Relaxed structures from a DFT study of Hf on S's site in free-standing monolayer 2H-WS2

They can include metastable forms and reference structures, such as a clean host or a free molecule. Learned potentials proposed many of the starting structures, and made any amorphous part.

A slab (HfS71W36, charge +2), relaxed in rev-vdW-DF2:
108
Lattice="19.0394 0 0 -9.5197 16.4886 0 0 0 19" pbc="T T F"
S 0.001 1.848 7.652
S 3.252 1.805 7.727
S 15.791 1.81 7.73
S 6.365 1.838 7.844
S 12.675 1.839 7.844
S -1.588 4.628 7.78
S 1.587 4.636 7.771
S 4.776 4.598 7.837
S 14.267 4.599 7.844
S -0.002 7.341 7.849
S -7.95 15.565 7.786
S -4.742 15.552 7.832
S 1.578 15.565 7.849
S 4.742 15.554 7.829
S 7.949 15.563 7.782
S 9.52 1.836 7.86
S 7.942 4.589 7.864
S 11.101 4.589 7.866
S -3.189 7.323 7.866
S 3.189 7.327 7.859
S 6.356 7.338 7.871
S 9.522 7.338 7.877
S 12.687 7.337 7.876
S -4.768 10.075 7.88
S -1.591 10.066 7.873
S 1.589 10.067 7.869
S 4.769 10.077 7.873
S 7.939 10.081 7.874
S 11.104 10.08 7.878
S -6.355 12.822 7.859
S -3.174 12.81 7.863
S -0.001 12.813 7.864
S 3.172 12.811 7.858
S 6.355 12.821 7.854
S 9.521 12.823 7.86
S -1.58 15.565 7.851
W 1.62 2.715 9.225
W 17.425 2.704 9.235
W -0.006 0.104 9.304
W 3.155 0.025 9.354
W 6.349 0.001 9.416
W 9.519 -0.001 9.431
W 12.689 0 9.414
W 15.885 0.024 9.352
W 4.746 2.754 9.396
W 7.933 2.752 9.436
W 11.107 2.752 9.436
W 14.293 2.751 9.399
W 0.001 5.485 9.378
W 3.18 5.476 9.409
W 6.351 5.498 9.438
W 9.52 5.502 9.449
W 12.69 5.498 9.443
W 15.863 5.474 9.418
W -1.59 8.224 9.443
W 1.59 8.224 9.439
W 4.764 8.242 9.448
W -3.176 10.987 9.45
W 0 10.983 9.444
W 3.176 10.987 9.445
W 6.354 11.002 9.448
W 9.52 11.003 9.45
W -4.766 13.739 9.428
W -1.59 13.737 9.436
W 1.59 13.737 9.434
W 4.765 13.738 9.423
W -7.94 13.771 9.421
W 7.94 13.77 9.418
W 14.276 8.24 9.455
W 7.936 8.251 9.454
W 11.105 8.251 9.457
W -6.354 11.003 9.453
S 3.091 1.824 10.936
S 15.944 1.819 10.939
S -7.975 15.684 10.938
S 7.969 15.678 10.938
S 6.322 1.833 10.99
S 9.519 1.83 11.01
S 12.716 1.83 10.991
S -1.537 4.49 10.994
S 1.545 4.499 10.987
S 4.757 4.566 10.993
S 7.932 4.578 11.019
S 11.107 4.577 11.021
S 14.284 4.563 10.999
S -3.171 7.296 11.015
S 0.002 7.29 10.999
S 3.174 7.297 11.008
S 6.347 7.325 11.025
S 9.519 7.332 11.032
S 12.692 7.324 11.03
S -4.764 10.08 11.029
S -1.586 10.06 11.021
S 1.588 10.06 11.017
S 4.764 10.08 11.023
S 7.935 10.089 11.03
S 11.102 10.089 11.033
S -3.18 12.831 11.015
S 0.001 12.824 11.013
S 3.18 12.83 11.01
S -6.36 12.856 11.012
S 6.359 12.855 11.008
S 9.519 12.861 11.005
S -4.792 15.597 10.968
S -1.594 15.575 11.006
S 1.594 15.574 11.004
S 4.791 15.595 10.965
Hf 0.017 2.429 11.348

A slab (HfS71W36, charge +1, net moment 1 μB), relaxed in rev-vdW-DF2:
108
Lattice="19.0394 0 0 -9.5197 16.4886 0 0 0 19" pbc="T T F"
S 0.001 1.837 7.675
S 3.249 1.792 7.748
S 15.79 1.793 7.746
S -1.591 4.646 7.77
S 1.591 4.645 7.771
S 4.738 15.549 7.849
S -7.939 15.565 7.813
S 7.94 15.564 7.812
S 6.365 1.835 7.862
S 9.52 1.834 7.881
S 12.675 1.835 7.862
S 4.772 4.595 7.856
S 7.939 4.588 7.886
S 11.101 4.588 7.886
S 14.268 4.595 7.856
S -3.188 7.33 7.88
S 3.188 7.33 7.88
S 6.353 7.338 7.894
S 9.52 7.338 7.9
S 12.687 7.338 7.895
S 0 7.352 7.861
S -4.767 10.077 7.899
S -1.591 10.074 7.891
S 1.591 10.074 7.89
S 4.767 10.077 7.898
S 7.937 10.081 7.901
S 11.103 10.082 7.901
S -6.355 12.822 7.884
S -3.172 12.812 7.886
S 0 12.815 7.887
S 3.172 12.812 7.884
S 6.355 12.822 7.882
S 9.52 12.825 7.884
S -4.738 15.549 7.851
S -1.579 15.564 7.875
S 1.579 15.564 7.874
W 1.611 2.737 9.233
W 17.428 2.736 9.231
W -0.001 0.09 9.342
W 3.165 0.011 9.376
W 6.347 0 9.437
W 12.692 0 9.436
W 15.875 0.011 9.375
W 4.747 2.748 9.41
W 14.293 2.748 9.409
W 0 5.482 9.379
W 3.169 5.473 9.424
W 15.871 5.474 9.425
W 4.764 13.739 9.448
W -7.941 13.77 9.443
W 7.941 13.769 9.442
W 9.52 -0.001 9.454
W 7.932 2.75 9.455
W 11.108 2.75 9.455
W 6.347 5.497 9.458
W 9.52 5.5 9.469
W 12.693 5.497 9.458
W -1.589 8.231 9.455
W 1.59 8.231 9.455
W 4.762 8.241 9.471
W 7.934 8.25 9.477
W 11.105 8.25 9.478
W 14.278 8.241 9.472
W -6.352 11.002 9.475
W -3.175 10.988 9.47
W 0 10.984 9.466
W 3.175 10.988 9.469
W 6.352 11.002 9.473
W 9.52 11.004 9.474
W -4.764 13.74 9.45
W -1.588 13.737 9.459
W 1.588 13.737 9.458
S 3.084 1.826 10.939
S 15.958 1.826 10.938
S 6.32 1.834 11.009
S 9.52 1.831 11.03
S 12.721 1.833 11.008
S -1.53 4.487 10.988
S 1.53 4.486 10.988
S 4.747 4.561 11.008
S 7.929 4.576 11.037
S 11.111 4.576 11.037
S 14.293 4.56 11.008
S -3.166 7.294 11.025
S 0 7.286 11.004
S 3.166 7.294 11.025
S 6.344 7.322 11.046
S 12.695 7.321 11.046
S -4.762 10.077 11.047
S -1.586 10.061 11.039
S 1.587 10.061 11.039
S 4.762 10.077 11.046
S -3.179 12.83 11.036
S 0 12.823 11.036
S 3.179 12.83 11.035
S -6.36 12.855 11.033
S 6.36 12.855 11.031
S 9.519 12.861 11.029
S -4.785 15.593 10.992
S -1.594 15.577 11.027
S 1.595 15.577 11.026
S 4.786 15.593 10.991
S -7.967 15.678 10.97
S 7.966 15.676 10.969
S 9.52 7.329 11.052
S 7.935 10.087 11.052
S 11.104 10.087 11.053
Hf -0.002 2.327 11.325

A slab (HfS71W36), relaxed in rev-vdW-DF2:
108
Lattice="19.0394 0 0 -9.5197 16.4886 0 0 0 19" pbc="T T F"
S -0.001 1.831 7.696
S 3.231 1.802 7.801
S 15.807 1.802 7.802
S -1.591 4.645 7.801
S 1.59 4.645 7.801
S -7.879 15.536 7.801
S 7.877 15.536 7.802
S 6.358 1.837 7.914
S 9.519 1.835 7.937
S 12.681 1.837 7.915
S 4.768 4.585 7.904
S 7.936 4.582 7.938
S 11.102 4.582 7.938
S 14.271 4.584 7.904
S -3.184 7.336 7.914
S 3.183 7.336 7.914
S 6.349 7.33 7.938
S 9.519 7.328 7.945
S 12.689 7.329 7.938
S 0 7.368 7.887
S -4.764 10.074 7.936
S -1.591 10.086 7.925
S 1.59 10.086 7.925
S 4.762 10.074 7.937
S 7.932 10.072 7.938
S 11.105 10.072 7.938
S -6.346 12.811 7.914
S -3.167 12.816 7.925
S 0 12.824 7.931
S 3.166 12.816 7.926
S 6.344 12.811 7.915
S 9.519 12.815 7.904
S -4.726 15.552 7.887
S -1.577 15.571 7.925
S 1.576 15.571 7.926
S 4.725 15.552 7.888
W -0.001 0.014 9.288
W -1.575 2.74 9.289
W 1.573 2.74 9.289
W 3.17 0.001 9.402
W 15.869 0.001 9.403
W -0.001 5.492 9.402
W 6.345 0.001 9.485
W 9.519 0 9.508
W 12.693 0.001 9.486
W 4.735 2.742 9.458
W 7.927 2.747 9.509
W 11.111 2.747 9.509
W 14.303 2.742 9.459
W -3.157 5.478 9.458
W 3.155 5.478 9.458
W 6.339 5.492 9.504
W 9.519 5.495 9.518
W 12.699 5.492 9.504
W -4.758 8.239 9.508
W -1.588 8.243 9.485
W 1.587 8.243 9.485
W 4.756 8.239 9.509
W 7.932 8.244 9.518
W 11.106 8.244 9.518
W -6.35 10.997 9.508
W -3.174 10.992 9.507
W -0.001 10.991 9.504
W 3.173 10.992 9.508
W 6.348 10.997 9.509
W 9.519 11 9.504
W -4.762 13.74 9.485
W -1.588 13.741 9.504
W 1.587 13.741 9.505
W 4.761 13.74 9.486
W -7.94 13.764 9.458
W 7.939 13.764 9.459
S 3.055 1.82 10.984
S 15.983 1.82 10.985
S -1.519 4.485 10.983
S 1.517 4.484 10.984
S 4.727 4.561 11.048
S 14.311 4.562 11.048
S -0.001 7.291 11.029
S 9.52 12.861 11.048
S -4.792 15.591 11.029
S 4.791 15.591 11.031
S -7.981 15.679 10.983
S 7.981 15.679 10.985
S 6.309 1.833 11.059
S 9.519 1.832 11.083
S 12.729 1.833 11.06
S 7.922 4.576 11.086
S 11.116 4.576 11.086
S -3.156 7.296 11.059
S 3.155 7.295 11.059
S 6.337 7.321 11.086
S 9.519 7.328 11.094
S 12.701 7.321 11.086
S -4.761 10.076 11.083
S -1.586 10.065 11.076
S 1.585 10.065 11.076
S 4.759 10.076 11.083
S 7.935 10.087 11.086
S 11.104 10.087 11.086
S -3.183 12.831 11.076
S -0.001 12.824 11.08
S 3.181 12.83 11.076
S -6.366 12.855 11.059
S 6.365 12.855 11.06
S -1.597 15.577 11.076
S 1.596 15.577 11.076
Hf -0.001 1.831 11.304

A slab (HfS71W36, charge -1, net moment 1 μB), relaxed in rev-vdW-DF2:
108
Lattice="19.0394 0 0 -9.5197 16.4886 0 0 0 19" pbc="T T F"
S -0.003 1.83 7.662
S 15.799 1.796 7.745
S 7.869 15.532 7.746
S 3.2 1.822 7.794
S 1.592 4.608 7.795
S -1.582 4.654 7.753
S -7.868 15.539 7.753
S 4.723 15.551 7.846
S 6.352 1.838 7.885
S 9.517 1.833 7.899
S 12.678 1.839 7.874
S 4.764 4.583 7.876
S 7.932 4.581 7.904
S 11.101 4.582 7.899
S 14.267 4.581 7.856
S -3.181 7.335 7.875
S 3.182 7.33 7.886
S 6.347 7.327 7.905
S 9.517 7.327 7.906
S 12.689 7.331 7.895
S 0.005 7.362 7.854
S -4.76 10.076 7.895
S -1.587 10.086 7.889
S 1.59 10.085 7.893
S 4.759 10.073 7.9
S 7.932 10.071 7.9
S 11.106 10.072 7.895
S -6.344 12.814 7.874
S -3.165 12.819 7.889
S -0.001 12.824 7.895
S 3.166 12.819 7.89
S 6.345 12.808 7.875
S 9.514 12.813 7.856
S -4.728 15.56 7.853
S -1.577 15.571 7.892
S 1.579 15.569 7.89
W 19.029 0.002 9.229
W 17.448 2.738 9.228
W 1.531 2.716 9.307
W 3.168 0.01 9.373
W 12.697 0.005 9.445
W 15.88 0.008 9.361
W 4.731 2.742 9.431
W 14.309 2.738 9.405
W -3.157 5.469 9.41
W 0.007 5.486 9.373
W 3.153 5.474 9.431
W -1.585 8.241 9.447
W -4.762 13.743 9.446
W 4.766 13.741 9.446
W -7.948 13.767 9.41
W 7.939 13.771 9.407
W 6.345 0.001 9.452
W 9.522 -0.001 9.472
W 7.93 2.746 9.474
W 11.107 2.747 9.469
W 6.339 5.491 9.472
W 9.519 5.496 9.481
W 12.699 5.494 9.461
W -4.757 8.242 9.466
W 1.587 8.242 9.453
W 4.756 8.243 9.475
W 7.932 8.244 9.481
W 11.106 8.244 9.477
W -6.347 10.996 9.466
W -3.173 10.992 9.469
W 0 10.993 9.47
W 3.174 10.994 9.473
W 6.346 10.993 9.47
W 9.521 10.999 9.461
W -1.586 13.74 9.47
W 1.585 13.739 9.47
S -1.518 4.47 10.934
S -7.993 15.686 10.934
S 3.051 1.821 10.962
S 6.31 1.832 11.026
S 9.522 1.83 11.049
S 12.736 1.837 11.016
S 16.024 1.814 10.972
S 1.516 4.478 10.963
S 4.725 4.56 11.021
S 11.12 4.577 11.045
S 14.313 4.556 11.006
S -3.157 7.287 11.014
S -0.002 7.288 10.996
S 3.155 7.296 11.028
S 12.703 7.32 11.044
S -4.76 10.076 11.043
S -1.587 10.064 11.038
S 1.585 10.067 11.041
S 7.937 10.089 11.045
S 11.105 10.089 11.044
S -3.184 12.83 11.038
S 3.186 12.835 11.039
S -6.373 12.859 11.013
S 6.373 12.859 11.017
S 9.516 12.866 11.006
S -4.795 15.591 10.995
S -1.595 15.576 11.04
S 1.602 15.579 11.038
S 4.799 15.595 10.989
S 7.996 15.718 10.973
S 7.924 4.576 11.051
S 6.338 7.322 11.051
S 9.52 7.328 11.057
S 4.759 10.079 11.05
S -0.002 12.824 11.05
Hf -0.239 1.696 11.338

A slab (HfS71W36, charge -2), relaxed in r2SCAN+rVV10:
108
Lattice="19.0199 0 0 -9.5099 16.4717 0 0 0 19" pbc="T T F"
S -0.005 1.827 7.683
S 3.203 1.816 7.809
S 15.77 1.76 7.78
S 1.592 4.604 7.814
S -1.58 4.661 7.756
S -7.866 15.527 7.781
S 7.882 15.529 7.752
S 6.347 1.834 7.903
S 9.508 1.831 7.924
S 12.667 1.826 7.894
S 4.76 4.58 7.899
S 7.923 4.578 7.928
S 11.094 4.58 7.924
S 14.251 4.587 7.862
S -3.18 7.33 7.895
S 3.183 7.317 7.918
S 6.342 7.321 7.933
S 9.508 7.318 7.932
S 12.674 7.329 7.915
S 0.006 7.358 7.875
S -4.755 10.068 7.916
S -1.583 10.074 7.91
S 1.593 10.073 7.921
S 4.757 10.061 7.927
S 7.926 10.057 7.93
S 11.098 10.061 7.913
S -6.348 12.799 7.897
S -3.163 12.803 7.91
S -0.002 12.805 7.919
S 3.163 12.804 7.919
S 6.336 12.777 7.894
S 9.47 12.809 7.901
S -4.718 15.536 7.869
S 1.588 15.548 7.916
S 4.728 15.529 7.883
S -1.57 15.551 7.916
W 17.414 2.749 9.21
W 19.006 0.008 9.256
W 1.536 2.712 9.304
W 3.179 0.007 9.375
W 4.728 2.74 9.437
W 14.279 2.763 9.403
W 0.007 5.481 9.376
W 3.148 5.455 9.445
W 15.865 5.458 9.413
W -7.941 13.759 9.424
W 7.856 13.8 9.409
W 6.408 16.434 9.395
W 12.691 0.002 9.459
W 7.914 2.745 9.482
W 11.107 2.743 9.475
W 6.33 5.485 9.485
W 9.511 5.488 9.49
W 12.701 5.498 9.467
W -4.755 8.237 9.473
W -1.586 8.233 9.453
W 1.584 8.23 9.465
W 4.754 8.238 9.492
W 7.928 8.232 9.495
W 11.095 8.242 9.488
W -3.167 10.978 9.477
W 0 10.976 9.482
W 3.175 10.981 9.488
W 6.341 10.976 9.487
W 9.523 10.974 9.468
W 12.677 10.978 9.475
W -4.761 13.724 9.453
W -1.586 13.721 9.479
W 1.576 13.725 9.483
W 4.775 13.705 9.459
W -3.171 16.468 9.457
W 0.012 16.466 9.481
S 3.056 1.816 10.947
S -1.515 4.462 10.92
S -7.966 15.663 10.919
S 6.303 1.825 11.02
S 9.514 1.83 11.039
S 12.73 1.839 11.006
S 15.99 1.817 10.958
S 1.506 4.462 10.956
S 4.722 4.551 11.019
S 7.916 4.569 11.047
S 11.117 4.574 11.035
S 14.3 4.561 11.005
S -3.155 7.276 11.004
S -0.006 7.278 10.99
S 3.152 7.282 11.025
S 12.691 7.317 11.041
S -1.586 10.049 11.035
S -4.754 10.066 11.038
S 1.585 10.053 11.04
S 7.938 10.076 11.043
S 11.097 10.08 11.048
S -6.371 12.842 11.007
S -3.184 12.814 11.033
S -0.006 12.805 11.048
S 3.183 12.82 11.037
S 6.355 12.836 11.041
S 9.468 12.872 10.977
S -4.785 15.568 10.988
S -1.591 15.559 11.032
S 1.606 15.56 11.037
S 4.798 15.567 10.992
S 6.335 7.313 11.053
S 9.516 7.317 11.056
S 4.754 10.069 11.057
S 8.04 15.807 11.069
Hf -0.316 1.76 11.317

A slab (HfS71W36, charge -2), relaxed in rev-vdW-DF2:
108
Lattice="19.0394 0 0 -9.5197 16.4886 0 0 0 19" pbc="T T F"
S -0.001 1.823 7.642
S 3.218 1.801 7.731
S 1.578 4.633 7.744
S -7.859 15.533 7.716
S 7.856 15.537 7.716
S 15.833 1.816 7.766
S -1.595 4.609 7.768
S 4.767 4.566 7.848
S -0.007 7.36 7.833
S -6.348 12.809 7.849
S 9.516 12.804 7.82
S -4.73 15.556 7.832
S 4.724 15.558 7.839
S 6.356 1.841 7.866
S 9.514 1.827 7.882
S 12.68 1.841 7.874
S 7.93 4.58 7.885
S 11.099 4.577 7.887
S 14.268 4.575 7.854
S -3.186 7.328 7.863
S 3.177 7.327 7.861
S 6.343 7.326 7.877
S 9.516 7.321 7.882
S 12.685 7.322 7.882
S -4.762 10.073 7.875
S -1.594 10.087 7.873
S 1.583 10.086 7.872
S 4.752 10.074 7.875
S 7.924 10.067 7.873
S 11.098 10.069 7.875
S -3.171 12.826 7.871
S 0 12.822 7.874
S 3.161 12.822 7.872
S 6.345 12.813 7.859
S -1.586 15.567 7.877
S 1.572 15.57 7.88
W 1.568 2.721 9.235
W 9.522 16.474 9.192
W -1.539 2.712 9.272
W 3.148 0.029 9.355
W 6.336 0.009 9.432
W 12.692 0.001 9.437
W 15.875 0.014 9.353
W 4.714 2.712 9.391
W 14.314 2.736 9.41
W -0.011 5.485 9.352
W 3.148 5.46 9.397
W 6.336 5.496 9.445
W 15.879 5.468 9.406
W -1.59 8.241 9.43
W 1.581 8.239 9.428
W 4.754 8.244 9.449
W 6.339 10.988 9.446
W 9.507 10.996 9.435
W 12.687 10.992 9.442
W -4.777 13.745 9.424
W 4.761 13.742 9.428
W 7.961 13.777 9.381
W 11.082 13.765 9.367
W 7.934 2.745 9.457
W 11.093 2.742 9.46
W 9.514 5.495 9.463
W 12.695 5.487 9.451
W 7.93 8.238 9.457
W 11.098 8.24 9.457
W 14.276 8.241 9.451
W -3.179 10.997 9.451
W -0.004 10.994 9.452
W 3.17 10.993 9.451
W -1.584 13.732 9.454
W 1.579 13.736 9.456
W -0.009 16.486 9.46
S 16.012 1.82 10.949
S -1.522 4.473 10.932
S 1.508 4.471 10.918
S 8.001 15.709 10.93
S 2.955 1.805 10.994
S 6.298 1.835 11.007
S 9.512 1.823 11.043
S 12.728 1.835 11.007
S 4.719 4.542 10.988
S 7.914 4.578 11.029
S 11.111 4.576 11.033
S 14.311 4.557 11
S -3.161 7.292 11
S -0.004 7.287 10.974
S 3.153 7.284 10.994
S 6.331 7.32 11.029
S 9.516 7.328 11.04
S 12.695 7.319 11.027
S -4.766 10.08 11.024
S -1.593 10.066 11.019
S 1.583 10.063 11.02
S 4.755 10.077 11.028
S 7.93 10.087 11.023
S 11.095 10.09 11.018
S -3.196 12.835 11.018
S -0.001 12.818 11.042
S 3.184 12.83 11.022
S -6.39 12.86 10.985
S 6.384 12.861 10.987
S 9.522 12.861 10.99
S -4.808 15.596 10.974
S -1.609 15.574 11.023
S 1.592 15.575 11.025
S 4.798 15.592 10.976
S -8.012 15.727 10.966
Hf 0.171 1.59 11.358
